Relaxed structures: P4/mmm BaNb4O6(001) on F-43m CdTe(100)

5 cells of BaNb4O6(001) on 4 of CdTe(100), with [2-10] along [01-1]; the film is strained by −1.3% and −1.3% in the plane and +1.0% along its normal. The learned potential PET-MAD placed the film on the substrate, for up to three pairs of terminations. DFT then relaxed up to 6 Å on each side of the interface, with the rest of the substrate held and the rest of the film rigid, and the same atoms of each slab alone.

The interface (10 Ba, 28 Cd, 40 Nb, 60 O and 28 Te atoms), relaxed in r2SCAN+rVV10:
166
Lattice="0 9.2304 0 -9.2304 0 0 0 0 50.4" pbc="T T F"
Cd -6.926 2.304 6.639
Cd -2.311 6.919 6.639
Te -4.296 2.308 6.671
Te -0.323 2.311 6.675
Te -8.912 6.923 6.671
Te -4.938 6.926 6.675
Cd -4.615 0.003 8.355
Cd 0 0.001 8.351
Cd -4.615 4.616 8.351
Cd 0 4.618 8.355
Te -6.925 0.015 10.002
Te -6.922 4.602 10.001
Te -2.309 4.63 10.002
Te -2.307 9.217 10.001
Cd -6.923 2.308 11.627
Cd -2.308 2.308 11.627
Cd -6.923 6.923 11.627
Cd -2.308 6.923 11.627
Te -4.615 2.308 13.258
Te 0 2.308 13.258
Te -4.615 6.923 13.258
Te 0 6.923 13.258
Cd -4.615 0 14.89
Cd 0 0 14.89
Cd -4.615 4.615 14.89
Cd 0 4.615 14.89
Te -6.923 0 16.522
Te -2.308 0 16.522
Te -6.923 4.615 16.522
Te -2.308 4.615 16.522
Cd -6.923 2.308 18.154
Cd -2.308 2.308 18.154
Cd -6.923 6.923 18.154
Cd -2.308 6.923 18.154
Te -4.615 2.308 19.785
Te 0 2.308 19.785
Te -4.615 6.923 19.785
Te 0 6.923 19.785
Cd -4.615 0 21.417
Cd 0 0 21.417
Cd -4.615 4.615 21.417
Cd 0 4.615 21.417
Te -2.321 0.098 23.033
Te -2.296 4.701 22.994
Te -6.935 4.53 23.062
Te -6.915 9.205 23.1
Cd -2.524 2.431 24.646
Cd -2.096 7.016 24.621
Cd -6.823 6.801 24.695
Cd -7.184 2.269 24.809
Te -4.31 6.329 26.273
Te -9.043 7.493 26.296
Te -4.81 2.411 26.371
Te -0.347 2.516 26.368
Cd -4.598 8.96 26.507
Cd -0.414 5.117 27.55
O -2.138 4.571 29.192
O -6.822 9.162 29.25
O -0.359 0.817 29.295
Nb -4.995 0.913 29.319
O -3.124 1.776 29.279
Nb -1.268 2.615 29.311
O -5.942 2.714 29.328
O -8.676 3.672 29.281
O -4.986 5.445 29.301
O -7.766 6.356 29.261
Nb -3.188 6.414 29.291
O -1.292 7.285 29.261
Nb -8.663 8.225 29.302
O -4.058 8.259 29.258
Nb -6.79 4.545 29.367
Nb -3.127 1.775 31.34
Nb -8.678 3.613 31.349
Nb -2.209 4.546 31.295
Nb -7.752 6.395 31.335
Nb -1.294 7.309 31.32
Nb -4.055 8.232 31.32
Nb -6.831 9.155 31.323
Nb -0.365 0.847 31.351
O -7.75 1.773 31.397
Nb -5.901 2.695 31.372
O -4.049 3.622 31.381
Nb -4.967 5.473 31.353
O -0.365 5.465 31.372
O -5.903 7.314 31.381
O -2.212 9.155 31.388
Nb -4.98 0.848 33.398
Nb -1.291 2.702 33.394
Nb -6.827 4.547 33.401
O -2.208 4.546 33.446
Nb -3.126 6.39 33.391
Nb -8.671 8.235 33.395
O -0.366 0.85 33.485
O -3.135 1.776 33.477
O -5.902 2.698 33.498
O -8.677 3.626 33.48
O -4.976 5.47 33.485
O -7.752 6.391 33.473
O -1.286 7.309 33.468
O -4.055 8.236 33.465
O -6.824 9.155 33.469
O -4.98 0.853 35.489
Ba -7.748 1.776 35.49
O -1.288 2.699 35.489
Ba -4.056 3.622 35.49
O -6.826 4.545 35.489
Ba -0.363 5.468 35.49
O -3.134 6.391 35.489
Ba -5.902 7.314 35.49
O -8.672 8.237 35.489
Ba -2.21 9.16 35.49
O -0.364 0.854 37.506
O -3.134 1.776 37.508
O -5.902 2.7 37.506
O -8.672 3.622 37.508
O -2.21 4.546 37.506
O -4.98 5.468 37.508
O -7.748 6.392 37.506
O -1.287 7.314 37.508
O -4.056 8.238 37.506
O -6.826 9.16 37.508
Nb -4.98 0.853 37.589
Nb -1.288 2.699 37.589
Nb -6.826 4.545 37.589
Nb -3.134 6.391 37.589
Nb -8.672 8.237 37.589
Nb -0.363 0.849 39.622
Nb -3.129 1.779 39.622
Nb -5.901 2.695 39.622
Nb -8.668 3.626 39.622
Nb -2.209 4.541 39.622
Nb -4.975 5.472 39.622
Nb -7.747 6.387 39.622
Nb -1.283 7.318 39.622
Nb -4.055 8.233 39.622
Nb -6.821 9.164 39.622
O -7.752 1.775 39.652
O -4.06 3.621 39.652
O -0.368 5.467 39.652
O -5.906 7.313 39.652
O -2.214 9.159 39.652
Nb -4.98 0.855 41.679
Nb -1.288 2.701 41.679
Nb -6.827 4.547 41.679
Nb -3.134 6.393 41.679
Nb -8.673 8.239 41.679
O -0.365 0.855 41.765
O -3.136 1.778 41.764
O -5.903 2.701 41.765
O -8.674 3.624 41.764
O -2.211 4.547 41.765
O -4.982 5.47 41.764
O -7.749 6.393 41.765
O -1.29 7.316 41.764
O -4.057 8.239 41.765
O -6.828 9.162 41.764
Ba -7.746 1.78 43.647
Ba -4.054 3.626 43.647
Ba -0.362 5.472 43.647
Ba -5.9 7.318 43.647
Ba -2.208 9.164 43.647
O -4.989 0.854 43.739
O -1.297 2.7 43.739
O -6.835 4.546 43.739
O -3.143 6.392 43.739
O -8.682 8.238 43.739

The strained slab of P4/mmm BaNb4O6(001) alone (10 Ba, 40 Nb and 60 O atoms), relaxed in r2SCAN+rVV10:
110
Lattice="0 9.2304 0 -9.2304 0 0 0 0 28" pbc="T T F"
O -0.368 0.878 6.773
O -3.137 1.8 6.773
O -5.907 2.724 6.773
O -8.675 3.646 6.773
O -2.214 4.57 6.773
O -4.984 5.493 6.773
O -7.752 6.416 6.773
O -1.291 7.339 6.773
O -4.06 8.262 6.773
O -6.83 9.185 6.773
Nb -4.984 0.878 6.869
Nb -1.291 2.724 6.869
Nb -6.829 4.57 6.869
Nb -3.137 6.416 6.869
Nb -8.675 8.262 6.869
Nb -0.367 0.875 8.836
Nb -3.136 1.801 8.836
Nb -5.905 2.72 8.836
Nb -8.675 3.646 8.836
Nb -2.212 4.566 8.836
Nb -4.981 5.493 8.836
Nb -7.751 6.413 8.836
Nb -1.291 7.339 8.836
Nb -4.059 8.259 8.836
Nb -6.828 9.185 8.836
O -7.753 1.8 8.915
O -4.06 3.647 8.915
O -0.368 5.493 8.915
O -5.907 7.339 8.915
O -2.214 9.185 8.914
Nb -4.984 0.878 10.908
Nb -1.292 2.724 10.908
Nb -6.83 4.57 10.908
Nb -3.138 6.416 10.908
Nb -8.676 8.262 10.908
O -0.368 0.878 10.98
O -3.138 1.8 10.98
O -5.907 2.724 10.98
O -8.676 3.647 10.98
O -2.215 4.57 10.98
O -4.984 5.492 10.98
O -7.753 6.416 10.98
O -1.291 7.339 10.98
O -4.061 8.263 10.98
O -6.83 9.185 10.98
O -4.984 0.877 12.993
Ba -7.752 1.801 12.993
O -1.292 2.723 12.993
Ba -4.06 3.647 12.993
O -6.831 4.569 12.993
Ba -0.368 5.493 12.993
O -3.138 6.416 12.993
Ba -5.906 7.339 12.993
O -8.677 8.262 12.993
Ba -2.214 9.185 12.993
O -0.368 0.878 15.01
O -3.138 1.801 15.011
O -5.906 2.725 15.01
O -8.676 3.647 15.011
O -2.214 4.571 15.01
O -4.984 5.493 15.011
O -7.753 6.417 15.01
O -1.292 7.339 15.011
O -4.06 8.263 15.01
O -6.83 9.185 15.011
Nb -4.984 0.878 15.092
Nb -1.292 2.724 15.092
Nb -6.83 4.57 15.092
Nb -3.138 6.416 15.092
Nb -8.676 8.262 15.092
Nb -0.368 0.874 17.126
Nb -3.134 1.804 17.126
Nb -5.906 2.72 17.126
Nb -8.672 3.65 17.126
Nb -2.214 4.566 17.126
Nb -4.98 5.496 17.126
Nb -7.752 6.412 17.126
Nb -1.288 7.343 17.126
Nb -4.06 8.258 17.126
Nb -6.826 9.189 17.126
O -7.757 1.8 17.156
O -4.064 3.646 17.156
O -0.372 5.492 17.156
O -5.91 7.338 17.156
O -2.218 9.184 17.156
Nb -4.985 0.88 19.183
Nb -1.293 2.726 19.183
Nb -6.831 4.572 19.183
Nb -3.139 6.418 19.183
Nb -8.677 8.264 19.183
O -0.369 0.88 19.269
O -3.141 1.803 19.267
O -5.907 2.726 19.269
O -8.679 3.649 19.267
O -2.215 4.572 19.269
O -4.987 5.495 19.267
O -7.753 6.418 19.269
O -1.294 7.341 19.267
O -4.061 8.264 19.269
O -6.833 9.187 19.267
O -4.994 0.878 21.242
Ba -7.75 1.805 21.15
O -1.302 2.725 21.242
Ba -4.058 3.651 21.15
O -6.84 4.571 21.242
Ba -0.366 5.497 21.15
O -3.148 6.417 21.242
Ba -5.904 7.343 21.15
O -8.686 8.263 21.242
Ba -2.212 9.189 21.15

The interface (10 Ba, 28 Cd, 40 Nb, 60 O and 28 Te atoms), relaxed in r2SCAN+rVV10:
166
Lattice="0 9.2304 0 -9.2304 0 0 0 0 56" pbc="T T F"
Te -0.024 2.299 7.557
Te -4.64 6.915 7.557
Cd -9.229 0.595 9.628
Cd -9.217 4.02 9.618
Cd -4.614 5.21 9.628
Cd -4.602 8.635 9.618
Te -6.919 0.006 11.142
Te -2.304 4.622 11.142
Te -2.306 0.007 11.153
Te -6.921 4.622 11.153
Cd -6.899 2.311 12.797
Cd -2.329 2.32 12.799
Cd -6.945 6.935 12.799
Cd -2.283 6.926 12.797
Te -4.615 2.308 14.419
Te 0 2.308 14.419
Te -4.615 6.923 14.419
Te 0 6.923 14.419
Cd -4.615 0 16.051
Cd 0 0 16.051
Cd -4.615 4.615 16.051
Cd 0 4.615 16.051
Te -6.923 0 17.683
Te -2.308 0 17.683
Te -6.923 4.615 17.683
Te -2.308 4.615 17.683
Cd -6.923 2.308 19.315
Cd -2.308 2.308 19.315
Cd -6.923 6.923 19.315
Cd -2.308 6.923 19.315
Te -4.615 2.308 20.946
Te 0 2.308 20.946
Te -4.615 6.923 20.946
Te 0 6.923 20.946
Cd -4.615 0 22.578
Cd 0 0 22.578
Cd -4.615 4.615 22.578
Cd 0 4.615 22.578
Te -6.923 0 24.21
Te -2.308 0 24.21
Te -6.923 4.615 24.21
Te -2.308 4.615 24.21
Cd -6.982 6.906 25.824
Cd -2.227 6.935 25.815
Cd -6.978 2.32 25.869
Cd -2.22 2.296 25.852
Te -4.589 2.272 27.441
Te -4.598 6.863 27.355
Te -9.22 7.062 27.525
Te -9.226 2.396 27.618
Cd -5.296 9.15 28.749
Cd -8.131 0.101 28.846
Cd -3.942 4.586 28.803
Cd -0.901 4.775 28.817
Te -2.487 4.92 31.091
Te -6.587 8.825 31.182
Ba -4.947 1.702 33.941
O -2.135 0.767 34.029
O -7.694 2.664 34.044
Ba -1.198 3.531 34.02
Ba -6.754 5.449 33.985
Ba -3.076 7.223 33.957
Ba -8.639 9.091 34.01
O -4.096 4.463 34.065
O -0.261 6.34 34.053
O -5.734 8.089 34.091
O -6.756 0.78 35.984
Nb -2.152 0.779 36.037
O -0.298 1.701 35.995
Nb -7.679 2.633 36.04
O -3.068 2.628 35.989
O -5.844 3.547 36.008
O -8.602 4.479 36.001
Nb -4.003 4.468 36.039
O -2.149 5.394 35.983
O -4.913 6.313 36.02
Nb -0.298 6.322 36.04
O -7.677 7.248 35.999
O -1.229 8.163 35.998
O -3.99 9.098 36.005
Nb -5.823 8.165 36.057
Nb -6.76 0.786 38.13
O -4.913 1.705 38.124
Nb -0.299 1.705 38.123
Nb -3.067 2.627 38.127
Nb -5.838 3.551 38.132
O -1.222 3.551 38.117
Nb -8.606 4.476 38.129
O -6.76 5.397 38.124
Nb -2.143 5.397 38.127
Nb -4.912 6.319 38.135
Nb -7.685 7.242 38.13
O -3.066 7.243 38.123
Nb -1.221 8.166 38.127
O -8.605 9.09 38.118
Nb -3.987 9.091 38.131
O -6.762 0.782 40.244
Nb -2.143 0.783 40.162
O -0.297 1.706 40.243
Nb -7.682 2.629 40.162
O -3.07 2.628 40.244
O -5.835 3.552 40.243
O -8.608 4.474 40.244
Nb -3.989 4.475 40.162
O -2.143 5.398 40.243
O -4.915 6.32 40.244
Nb -0.297 6.321 40.162
O -7.681 7.244 40.243
Nb -5.836 8.167 40.162
O -1.223 8.166 40.244
O -3.989 9.09 40.243
O -2.144 0.782 42.26
Ba -4.912 1.705 42.261
O -7.682 2.628 42.26
Ba -1.22 3.552 42.261
O -3.99 4.474 42.26
Ba -6.758 5.398 42.261
O -0.298 6.32 42.26
Ba -3.066 7.244 42.261
O -5.836 8.166 42.26
Ba -8.604 9.09 42.261
O -6.76 0.782 44.263
Nb -2.143 0.783 44.324
O -0.296 1.703 44.264
Nb -7.681 2.629 44.324
O -3.068 2.628 44.263
O -5.835 3.549 44.264
O -8.606 4.474 44.263
Nb -3.989 4.475 44.324
O -2.142 5.395 44.264
O -4.914 6.32 44.263
Nb -0.297 6.321 44.324
O -7.681 7.241 44.264
Nb -5.835 8.167 44.324
O -1.222 8.166 44.263
O -3.988 9.087 44.264
O -4.913 1.703 46.308
O -1.221 3.549 46.308
O -6.759 5.395 46.308
O -3.067 7.241 46.308
O -8.605 9.087 46.308
Nb -6.754 0.774 46.428
Nb -0.298 1.704 46.429
Nb -3.062 2.62 46.428
Nb -5.836 3.551 46.429
Nb -8.6 4.466 46.428
Nb -2.144 5.397 46.429
Nb -4.908 6.313 46.428
Nb -7.682 7.243 46.429
Nb -1.216 8.159 46.428
Nb -3.99 9.089 46.429
Nb -2.141 0.788 48.375
Nb -7.679 2.634 48.375
Nb -3.987 4.481 48.375
Nb -0.295 6.327 48.375
Nb -5.833 8.173 48.375
O -6.76 0.783 48.496
O -0.299 1.707 48.494
O -3.067 2.63 48.496
O -5.838 3.553 48.494
O -8.606 4.476 48.496
O -2.146 5.399 48.494
O -4.914 6.322 48.496
O -7.684 7.245 48.494
O -1.221 8.168 48.496
O -3.992 9.091 48.494

The strained slab of P4/mmm BaNb4O6(001) alone (10 Ba, 40 Nb and 60 O atoms), relaxed in r2SCAN+rVV10:
110
Lattice="0 9.2304 0 -9.2304 0 0 0 0 28" pbc="T T F"
O -2.119 0.803 6.757
O -7.657 2.649 6.757
O -3.965 4.495 6.757
O -0.272 6.341 6.757
O -5.811 8.187 6.757
Ba -4.886 1.726 6.879
Ba -1.194 3.573 6.879
Ba -6.732 5.419 6.879
Ba -3.04 7.265 6.879
Ba -8.578 9.111 6.879
O -6.733 0.803 8.744
O -0.272 1.726 8.744
O -3.041 2.649 8.744
O -5.81 3.572 8.744
O -8.579 4.495 8.744
O -2.118 5.418 8.744
O -4.887 6.341 8.744
O -7.656 7.264 8.744
O -1.195 8.187 8.744
O -3.964 9.111 8.744
Nb -2.118 0.803 8.812
Nb -7.656 2.649 8.812
Nb -3.964 4.495 8.812
Nb -0.272 6.341 8.812
Nb -5.81 8.187 8.812
Nb -6.733 0.804 10.879
O -4.887 1.726 10.866
Nb -0.272 1.726 10.878
Nb -3.041 2.65 10.879
Nb -5.81 3.572 10.878
O -1.194 3.572 10.866
Nb -8.579 4.496 10.879
O -6.733 5.418 10.866
Nb -2.118 5.418 10.878
Nb -4.887 6.342 10.879
Nb -7.656 7.264 10.878
O -3.041 7.264 10.866
Nb -1.195 8.188 10.879
O -8.579 9.111 10.866
Nb -3.964 9.11 10.878
Nb -2.117 0.803 12.909
Nb -7.655 2.649 12.909
Nb -3.963 4.495 12.909
Nb -0.271 6.341 12.909
Nb -5.809 8.188 12.909
O -6.735 0.802 12.991
O -0.27 1.726 12.989
O -3.043 2.648 12.991
O -5.809 3.573 12.989
O -8.581 4.494 12.991
O -2.117 5.419 12.989
O -4.889 6.341 12.991
O -7.655 7.265 12.989
O -1.197 8.187 12.991
O -3.963 9.111 12.989
O -2.118 0.802 15.007
Ba -4.886 1.726 15.008
O -7.656 2.648 15.007
Ba -1.193 3.572 15.008
O -3.964 4.495 15.007
Ba -6.732 5.418 15.008
O -0.272 6.341 15.007
Ba -3.039 7.264 15.008
O -5.81 8.187 15.007
Ba -8.578 9.11 15.008
O -6.734 0.802 17.01
O -0.27 1.723 17.011
O -3.042 2.649 17.01
O -5.808 3.569 17.011
O -8.58 4.495 17.01
O -2.116 5.416 17.011
O -4.888 6.341 17.01
O -7.654 7.262 17.011
O -1.196 8.187 17.01
O -3.962 9.108 17.011
Nb -2.117 0.803 17.071
Nb -7.655 2.649 17.071
Nb -3.963 4.495 17.071
Nb -0.271 6.341 17.071
Nb -5.809 8.187 17.071
O -4.887 1.723 19.055
O -1.195 3.57 19.055
O -6.733 5.416 19.055
O -3.041 7.262 19.055
O -8.579 9.108 19.055
Nb -6.728 0.795 19.174
Nb -0.272 1.725 19.176
Nb -3.036 2.641 19.174
Nb -5.81 3.571 19.176
Nb -8.574 4.487 19.174
Nb -2.118 5.417 19.176
Nb -4.882 6.333 19.174
Nb -7.656 7.263 19.176
Nb -1.19 8.179 19.174
Nb -3.964 9.109 19.176
Nb -2.115 0.809 21.122
Nb -7.653 2.655 21.122
Nb -3.961 4.501 21.122
Nb -0.269 6.347 21.122
Nb -5.807 8.193 21.122
O -6.733 0.804 21.243
O -0.273 1.727 21.241
O -3.041 2.65 21.243
O -5.811 3.574 21.241
O -8.579 4.496 21.243
O -2.119 5.42 21.241
O -4.887 6.342 21.243
O -7.657 7.266 21.241
O -1.195 8.188 21.243
O -3.965 9.112 21.241

The interface (10 Ba, 28 Cd, 40 Nb, 60 O and 28 Te atoms), relaxed in r2SCAN+rVV10:
166
Lattice="0 9.2304 0 -9.2304 0 0 0 0 53.76" pbc="T T F"
Te -0.024 2.299 6.532
Te -4.64 6.915 6.532
Cd -9.229 0.595 8.603
Cd -9.217 4.02 8.593
Cd -4.614 5.21 8.603
Cd -4.602 8.635 8.593
Te -6.919 0.006 10.117
Te -2.306 0.007 10.128
Te -6.921 4.622 10.128
Te -2.304 4.622 10.117
Cd -6.899 2.311 11.772
Cd -2.329 2.32 11.774
Cd -6.945 6.935 11.774
Cd -2.283 6.926 11.772
Te -4.615 2.308 13.394
Te 0 2.308 13.394
Te -4.615 6.923 13.394
Te 0 6.923 13.394
Cd -4.615 0 15.026
Cd 0 0 15.026
Cd -4.615 4.615 15.026
Cd 0 4.615 15.026
Te -6.923 0 16.658
Te -2.308 0 16.658
Te -6.923 4.615 16.658
Te -2.308 4.615 16.658
Cd -6.923 2.308 18.29
Cd -2.308 2.308 18.29
Cd -6.923 6.923 18.29
Cd -2.308 6.923 18.29
Te -4.615 2.308 19.921
Te 0 2.308 19.921
Te -4.615 6.923 19.921
Te 0 6.923 19.921
Cd -4.615 0 21.553
Cd 0 0 21.553
Cd -4.615 4.615 21.553
Cd 0 4.615 21.553
Te -6.923 0 23.185
Te -2.308 0 23.185
Te -6.923 4.615 23.185
Te -2.308 4.615 23.185
Cd -6.883 2.322 24.799
Cd -2.324 2.283 24.825
Cd -6.903 6.898 24.826
Cd -2.32 6.937 24.805
Te -9.202 2.333 26.426
Te -4.619 2.373 26.504
Te -4.595 6.973 26.517
Te -0.009 6.965 26.469
Cd -8.678 0.069 27.995
Cd -5.229 0.085 28.021
Cd -0.484 4.67 27.977
Cd -4.018 4.717 28.068
Te -2.201 3.98 29.95
Te -6.977 9.081 30.073
O -1.963 0.349 32.743
O -6.579 4.962 32.737
O -0.116 5.888 32.739
O -2.897 6.813 32.745
O -4.737 1.268 32.757
Nb -0.115 1.275 32.829
O -7.509 2.199 32.767
Nb -5.663 3.111 32.829
O -1.033 3.108 32.773
O -3.827 4.032 32.77
Nb -1.972 4.961 32.787
Nb -7.504 6.815 32.808
O -5.651 7.732 32.771
O -8.441 8.652 32.781
Nb -3.807 8.652 32.828
Nb -1.967 0.346 34.805
Nb -4.735 1.27 34.815
Nb -7.504 2.194 34.82
Nb -1.044 3.12 34.82
Nb -3.812 4.039 34.817
Nb -6.583 4.967 34.8
Nb -0.118 5.886 34.8
Nb -2.891 6.811 34.808
Nb -5.66 7.73 34.821
Nb -8.425 8.652 34.827
O -6.581 0.347 34.885
O -2.888 2.193 34.882
O -8.427 4.042 34.879
O -4.735 5.885 34.88
O -1.044 7.73 34.878
Nb -0.121 1.27 36.884
Nb -5.657 3.118 36.882
Nb -1.964 4.964 36.881
Nb -7.506 6.804 36.882
Nb -3.81 8.653 36.881
O -1.966 0.347 36.954
O -4.734 1.27 36.96
O -7.505 2.195 36.964
O -1.044 3.118 36.964
O -3.812 4.042 36.962
O -6.581 4.961 36.951
O -0.12 5.885 36.952
O -2.887 6.809 36.954
O -5.657 7.729 36.964
O -8.428 8.652 36.967
Ba -6.58 0.347 38.971
O -0.12 1.269 38.971
Ba -2.887 2.193 38.971
O -5.658 3.115 38.971
Ba -8.426 4.039 38.971
O -1.966 4.961 38.971
Ba -4.733 5.885 38.971
O -7.504 6.807 38.971
Ba -1.041 7.731 38.971
O -3.812 8.653 38.971
O -1.965 0.347 40.989
O -4.734 1.27 40.987
O -7.503 2.193 40.989
O -1.042 3.116 40.987
O -3.811 4.039 40.989
O -6.58 4.962 40.987
O -0.119 5.885 40.989
O -2.888 6.808 40.987
O -5.657 7.731 40.989
O -8.426 8.655 40.987
Nb -0.119 1.27 41.07
Nb -5.657 3.116 41.07
Nb -1.965 4.962 41.07
Nb -7.504 6.808 41.07
Nb -3.811 8.654 41.07
O -6.584 0.345 43.133
Nb -1.961 0.35 43.103
Nb -4.733 1.266 43.103
Nb -7.499 2.196 43.103
O -2.892 2.191 43.133
Nb -1.041 3.112 43.103
O -8.43 4.037 43.133
Nb -3.807 4.042 43.103
Nb -6.579 4.958 43.103
O -4.738 5.884 43.133
Nb -0.115 5.888 43.103
Nb -2.887 6.804 43.103
Nb -5.653 7.734 43.103
O -1.045 7.73 43.133
Nb -8.425 8.65 43.103
O -1.968 0.348 45.245
O -4.734 1.271 45.246
Nb -0.12 1.272 45.161
O -7.506 2.194 45.245
Nb -5.658 3.118 45.161
O -1.042 3.118 45.246
O -3.814 4.04 45.245
O -6.581 4.964 45.246
Nb -1.966 4.964 45.161
O -0.122 5.887 45.245
Nb -7.504 6.81 45.161
O -2.888 6.81 45.246
O -5.66 7.733 45.245
O -8.427 8.656 45.246
Nb -3.812 8.656 45.161
Ba -6.578 0.35 47.128
Ba -2.886 2.196 47.128
Ba -8.424 4.043 47.128
Ba -4.732 5.889 47.128
Ba -1.04 7.735 47.128
O -0.129 1.27 47.22
O -5.667 3.116 47.22
O -1.975 4.962 47.22
O -7.513 6.809 47.22
O -3.821 8.655 47.22
